Relaxed structures: Zn0.6875Cd0.3125Se/CdS on CdS0.8125Se0.1875(001)

Each layer is strained to the substrate's lattice, and an alloy is one quasirandom cell.

Bulk CdS, strained in its (001) plane (CdS), relaxed in r2SCAN+rVV10:
{"group": "I-4m2", "cell": {"a": 4.179, "c": 5.788}, "sites": [["Cd", "2a", 0, 0, 0], ["S", "2d", 0, 0.5, 0.75]]}

A superlattice of the two layers (30 Cd, 24 S, 24 Se and 18 Zn atoms), relaxed in r2SCAN:
96
Lattice="8.358 0 0 0 8.358 0 0 0 34.2932" pbc="T T T"
Cd 4.184 0.003 0.721
Zn 8.353 8.356 0.715
Zn 4.183 4.184 0.757
Zn 8.354 4.18 0.759
Se 2.087 4.183 2.102
Se 6.27 4.189 2.122
Se 1.97 8.353 2.142
Se 6.388 8.344 2.163
Zn 2.051 2.091 3.445
Zn 6.303 2.089 3.457
Zn 2.053 6.265 3.461
Zn 6.304 6.264 3.502
Se 4.17 1.983 4.717
Se 0.004 2.099 4.836
Se 4.157 6.367 4.763
Se 0.023 6.256 4.882
Zn 0.015 0.018 6.204
Zn 4.147 0.015 6.196
Zn 0.015 4.158 6.204
Cd 4.136 4.156 6.216
Se 6.26 0.001 7.503
Se 2.082 0.108 7.608
Se 6.378 4.174 7.59
Se 1.954 4.065 7.696
Zn 2.042 2.072 9.14
Cd 2.041 6.286 9.124
Cd 6.319 6.289 9.141
Cd 6.314 2.065 9.155
Se 4.066 2.188 10.547
Se 0.109 2.054 10.695
Se 4.176 6.158 10.656
Se 0.005 6.277 10.801
Zn 4.157 4.145 12.05
Zn 0.02 0.012 12.109
Cd 4.157 0.026 12.064
Zn 0.015 4.141 12.067
Se 6.263 4.148 13.393
Se 2.09 4.166 13.437
Se 6.365 0.017 13.509
Se 1.992 0.002 13.559
Zn 2.074 2.117 14.835
Zn 6.288 2.115 14.819
Zn 2.072 6.233 14.818
Zn 6.285 6.235 14.772
Se 4.185 2.098 16.127
Se 8.345 6.24 16.145
Se 4.191 6.256 16.102
Se 8.355 2.115 16.17
Cd 4.185 4.185 17.745
Cd 4.185 8.35 17.724
Cd 8.356 8.35 17.737
Cd 8.355 4.185 17.79
S 2.105 4.184 19.216
S 6.257 4.183 19.226
S 2.096 8.356 19.19
S 6.266 8.357 19.2
Cd 2.097 2.084 20.662
Cd 6.268 2.084 20.67
Cd 2.097 6.277 20.669
Cd 6.269 6.278 20.675
S 0.006 2.092 22.117
S 4.18 2.091 22.124
S 0.005 6.272 22.122
S 4.181 6.273 22.128
Cd 0.004 0.004 23.579
Cd 4.182 0.004 23.582
Cd 0.004 4.181 23.581
Cd 4.182 4.181 23.583
S 2.094 0.005 25.033
S 6.272 0.004 25.032
S 2.093 4.183 25.041
S 6.272 4.183 25.039
Cd 2.097 2.089 26.496
Cd 6.268 2.089 26.495
Cd 2.097 6.277 26.495
Cd 6.268 6.277 26.495
S 0.003 2.077 27.944
S 0.004 6.289 27.944
S 4.182 2.085 27.959
S 4.182 6.281 27.959
Cd 0.003 0.004 29.431
Cd 4.18 0.004 29.438
Cd 0.003 4.183 29.371
Cd 4.18 4.183 29.408
S 2.074 4.182 30.838
S 6.289 4.183 30.834
S 2.089 0.004 30.905
S 6.273 0.004 30.9
Cd 2.062 2.122 32.333
Cd 6.299 2.123 32.325
Cd 2.063 6.243 32.334
Cd 6.297 6.243 32.328
S 4.184 2.228 33.745
S 4.183 6.139 33.741
S 8.355 2.103 33.841
S 8.356 6.257 33.833
